Relaxed surfaces of VTiGa (P63/mmc)

Miller indices refer to the conventional cell with roughly a = 4.4 Å, c = 5.2 Å. A slab's termination, or an adsorbate's site, needn't be the most stable one. Unless it was free, the lattice is the bulk crystal's, which may come from another functional.

A (11-20) slab (10 Ga, 10 Ti and 10 V atoms), relaxed in PBEsol:
30
Lattice="5.1527 0 0 0 7.6083 0 0 0 23.4853" pbc="T T F"
Ga 3.865 2.322 7.054
Ga 1.288 5.286 7.054
Ti 1.288 2.675 7.443
Ti 3.865 4.933 7.443
V 0 0 7.54
V 2.576 0 7.54
Ti 3.865 1.319 9.499
V 0 3.804 9.5
V 2.576 3.804 9.5
Ti 1.288 6.289 9.499
Ga 1.288 1.258 9.571
Ga 3.865 6.351 9.571
V 0 0 11.743
V 2.576 0 11.743
Ga 3.865 2.516 11.743
Ti 1.288 2.552 11.743
Ga 1.288 5.092 11.743
Ti 3.865 5.057 11.743
Ga 1.288 1.258 13.914
Ga 3.865 6.351 13.914
Ti 3.865 1.319 13.986
V 0 3.804 13.985
V 2.576 3.804 13.985
Ti 1.288 6.289 13.986
V 0 0 15.946
V 2.576 0 15.946
Ti 1.288 2.675 16.042
Ti 3.865 4.933 16.042
Ga 3.865 2.322 16.431
Ga 1.288 5.286 16.431

A (0001) slab (6 Ga, 6 Ti and 6 V atoms), relaxed in PBEsol with the first 6 atoms held:
18
Lattice="4.3927 0 0 -2.1963 3.8042 0 0 0 28.8699" pbc="T T F"
V 0 0 12.503
Ti 2.196 1.268 13.791
Ga 0 2.536 13.791
V 0 0 15.079
Ga 2.196 1.268 16.367
Ti 0 2.536 16.367
V 0 0 7.65
Ga 0 2.536 8.31
Ti 2.196 1.268 8.773
V 0 0 9.86
Ti 0 2.536 11.139
Ga 2.196 1.268 11.274
V 0 0 17.619
Ga 0 2.536 18.941
Ti 2.196 1.268 18.951
V 0 0 20.21
Ga 2.196 1.268 21.536
Ti 0 2.536 21.483

A (10-12) slab (10 Ga, 10 Ti and 10 V atoms), relaxed in PBEsol:
30
Lattice="4.3927 0 0 0 9.189 0 0 0 23.9438" pbc="T T F"
Ga 0 5.771 7.233
Ti 2.196 1.359 7.379
Ga 0 0.056 7.85
V 0 3.062 7.948
V 2.196 7.6 7.876
Ti 2.196 4.706 8.024
Ti 0 7.185 9.426
Ga 2.196 2.622 9.543
V 2.196 8.94 9.719
V 0 4.324 9.852
Ti 0 1.503 10.178
Ga 2.196 6.087 10.176
Ga 0 8.606 11.596
Ti 2.196 4.026 11.669
V 2.196 1.184 11.972
V 0 5.779 11.972
Ga 0 2.952 12.348
Ti 2.196 7.531 12.275
Ti 0 0.866 13.766
Ga 2.196 5.47 13.768
V 0 7.233 14.092
V 2.196 2.617 14.224
Ga 2.196 8.935 14.4
Ti 0 4.373 14.517
Ti 2.196 6.852 15.92
V 0 8.496 15.996
Ga 0 2.313 16.094
V 2.196 3.957 16.068
Ti 2.196 1.009 16.565
Ga 0 5.787 16.711

A (21-30) slab (32 Ga, 32 Ti and 32 V atoms), relaxed in PBEsol:
96
Lattice="5.1527 0 0 0 23.2438 0 0 0 26.2027" pbc="T T F"
V 2.953 23.061 7.51
V 4.776 23.061 7.51
Ga 3.865 17.782 7.846
Ga 1.288 20.902 7.774
Ga 1.288 9.07 7.936
Ga 3.865 6.278 7.955
Ti 3.865 8.88 8.039
Ti 3.865 20.417 8.048
Ga 1.288 1.918 8.443
Ti 1.288 6.577 8.437
Ti 1.288 18.409 8.432
V 0.038 4.191 8.906
V 2.539 4.191 8.906
Ga 1.288 13.466 8.982
V 2.677 15.762 8.985
V 5.052 15.762 8.985
Ti 3.865 1.636 9.312
Ti 3.865 13.286 9.384
Ti 1.288 10.933 9.716
Ti 1.288 22.794 9.654
Ga 3.865 10.753 9.762
Ga 3.865 22.344 9.864
V 0.003 8.296 10.21
V 2.573 8.296 10.21
V 0.033 19.948 10.223
V 2.543 19.948 10.223
Ti 3.865 5.836 10.589
Ti 3.865 17.582 10.558
Ga 1.288 5.666 10.806
Ga 1.288 17.431 10.767
Ti 1.288 3.024 10.954
Ga 3.865 3.339 11.217
Ti 1.288 14.895 11.165
Ga 3.865 15.039 11.262
V 2.589 12.448 11.642
V 5.141 12.448 11.642
V 2.604 0.803 11.694
V 5.125 0.803 11.694
Ga 1.288 21.639 12.01
Ga 1.288 9.96 12.09
Ti 3.865 9.96 12.194
Ti 3.865 21.557 12.247
Ga 3.865 7.433 12.599
Ti 1.288 7.458 12.601
Ti 1.288 19.175 12.619
Ga 3.865 19.027 12.687
V 2.599 4.957 13.084
V 5.13 4.957 13.084
V 0.023 16.627 13.118
V 2.553 16.627 13.118
Ga 1.288 2.556 13.516
Ti 3.865 2.409 13.584
Ti 3.865 14.126 13.602
Ga 1.288 14.151 13.604
Ti 1.288 0.027 13.956
Ti 1.288 11.624 14.009
Ga 3.865 11.623 14.113
Ga 3.865 23.188 14.193
V 0.028 20.78 14.508
V 2.548 20.78 14.508
V 0.012 9.136 14.561
V 2.564 9.136 14.561
Ga 1.288 6.545 14.941
Ti 3.865 6.689 15.038
Ga 1.288 18.245 14.986
Ti 3.865 18.56 15.248
Ga 3.865 4.153 15.435
Ga 3.865 15.918 15.397
Ti 1.288 4.002 15.644
Ti 1.288 15.748 15.614
V 2.61 1.636 15.979
V 5.119 1.636 15.979
V 2.579 13.288 15.992
V 5.15 13.288 15.992
Ga 1.288 22.483 16.338
Ga 1.288 10.831 16.441
Ti 3.865 10.651 16.487
Ti 3.865 22.034 16.549
Ti 1.288 8.297 16.819
Ti 1.288 19.947 16.89
V 0.1 5.822 17.218
V 2.476 5.822 17.218
Ga 3.865 8.118 17.22
V 2.614 17.393 17.297
V 5.115 17.393 17.297
Ti 3.865 3.175 17.771
Ti 3.865 15.007 17.766
Ga 3.865 19.666 17.76
Ti 1.288 1.166 18.155
Ti 1.288 12.704 18.163
Ga 1.288 15.306 18.248
Ga 3.865 12.513 18.267
Ga 3.865 0.681 18.429
Ga 1.288 3.802 18.357
V 0.377 21.766 18.693
V 2.199 21.766 18.693

A (10-13) slab (28 Ga, 28 Ti and 28 V atoms), relaxed in PBEsol:
84
Lattice="8.7853 0 0 2.1963 12.5218 0 0 0 25.6579" pbc="T T F"
Ti 8.776 4.206 7.551
V 8.782 1.418 7.678
Ti 4.388 4.092 7.665
Ga 6.622 2.847 7.908
Ga 2.151 2.857 7.907
Ga 2.194 8.481 8.123
Ga 6.592 8.475 8.141
V 2.224 5.707 8.427
V 6.559 5.701 8.434
Ti 4.39 7.297 8.735
Ti 8.788 7.297 8.75
V 4.399 10.137 9.049
V 8.779 10.116 9.049
Ti 2.259 0.586 9.112
Ti 6.532 0.587 9.132
Ga 2.198 11.772 9.197
Ga 6.592 11.694 9.272
V 8.783 2.193 9.697
V 4.387 2.238 9.79
Ga 8.785 5.009 9.932
Ga 4.392 5.041 9.959
Ti 2.218 3.822 10.393
Ti 6.566 3.815 10.39
V 2.2 6.638 10.52
V 6.586 6.627 10.518
Ti 2.194 9.52 10.511
Ti 6.593 9.476 10.55
Ga 4.378 8.307 11.091
Ga 8.801 8.292 11.094
V 4.392 11.165 11.106
V 8.789 11.18 11.131
Ga 2.187 1.548 11.483
Ga 6.603 1.547 11.509
Ti 4.387 0.329 11.734
Ti 8.797 0.291 11.784
V 4.393 3.226 12.133
V 8.79 3.205 12.115
Ti 8.777 6.03 12.262
Ti 4.402 6.055 12.275
Ga 6.587 4.84 12.772
Ga 2.2 4.877 12.766
V 2.196 7.708 12.829
V 6.589 7.708 12.829
Ga 2.192 10.539 12.892
Ga 6.591 10.575 12.886
Ti 4.401 9.386 13.396
Ti 8.776 9.36 13.383
V 4.389 12.211 13.543
V 8.785 12.19 13.525
Ti 2.185 2.603 13.873
Ti 6.594 2.565 13.924
Ga 4.379 1.347 14.149
Ga 8.795 1.346 14.175
V 4.389 4.236 14.527
V 8.786 4.251 14.552
Ga 4.377 7.123 14.563
Ga 8.8 7.109 14.567
Ti 2.199 5.896 15.147
Ti 6.586 5.94 15.108
V 2.193 8.778 15.138
V 6.592 8.788 15.14
Ti 2.175 11.593 15.265
Ti 6.613 11.601 15.268
Ga 4.393 10.406 15.726
Ga 8.786 10.374 15.699
V 6.595 0.655 15.868
V 2.198 0.7 15.961
Ga 6.586 3.722 16.386
Ti 4.449 2.307 16.526
Ti 8.722 2.308 16.546
Ga 2.195 3.644 16.461
V 4.399 5.299 16.609
V 8.779 5.278 16.608
Ti 4.39 8.118 16.907
Ti 8.788 8.118 16.923
V 2.168 9.709 17.231
V 6.619 9.715 17.224
Ga 2.199 6.934 17.535
Ga 6.586 6.94 17.517
Ga 0.045 0.037 17.75
Ga 4.36 0.047 17.75
V 2.2 1.476 17.98
Ti 8.79 11.323 17.993
Ti 4.402 11.209 18.107

A (11-24) slab (20 Ga, 20 Ti and 20 V atoms), relaxed in PBEsol:
60
Lattice="7.6083 0 0 0 10.1849 0 0 0 24.7004" pbc="T T F"
Ga 1.232 3.927 7.269
Ga 6.376 9.019 7.269
Ti 6.289 4.039 7.401
Ti 1.32 9.132 7.401
V 0.043 1.459 7.619
V 7.566 6.551 7.619
Ga 5.089 1.908 8.263
Ga 2.519 7.001 8.263
Ti 2.533 2.037 8.419
Ti 5.076 7.129 8.419
V 3.795 4.599 8.624
V 3.814 9.692 8.624
V 7.593 2.603 9.527
V 0.015 7.696 9.527
Ga 1.292 0.12 9.62
Ti 6.338 0.077 9.58
Ti 1.27 5.17 9.58
Ga 6.316 5.213 9.62
V 3.814 0.705 10.63
Ti 5.075 3.246 10.633
V 3.794 5.798 10.63
Ti 2.534 8.339 10.633
Ga 2.531 3.243 10.671
Ga 5.078 8.336 10.671
Ti 1.265 1.385 11.835
Ga 6.338 1.382 11.812
V 7.598 3.933 11.821
Ga 1.271 6.474 11.812
Ti 6.344 6.478 11.835
V 0.011 9.026 11.821
V 3.815 1.993 12.88
Ti 2.539 4.541 12.866
Ga 5.075 4.544 12.888
V 3.793 7.085 12.88
Ga 2.534 9.636 12.888
Ti 5.069 9.633 12.866
Ga 1.274 2.682 14.029
Ga 6.335 7.775 14.029
V 0.01 0.128 14.07
Ti 6.338 2.68 14.067
V 7.598 5.221 14.07
Ti 1.271 7.772 14.067
Ga 5.096 0.713 15.081
Ti 2.534 0.756 15.121
Ga 2.512 5.806 15.081
Ti 5.075 5.849 15.121
V 3.819 3.323 15.173
V 3.789 8.415 15.173
V 0.01 1.327 16.076
V 7.599 6.419 16.076
Ti 1.272 3.889 16.282
Ti 6.337 8.982 16.282
Ga 6.323 4.018 16.438
Ga 1.285 9.11 16.438
V 3.761 4.467 17.082
V 3.847 9.56 17.082
Ti 5.124 1.886 17.299
Ti 2.485 6.979 17.299
Ga 2.572 1.999 17.432
Ga 5.036 7.091 17.432
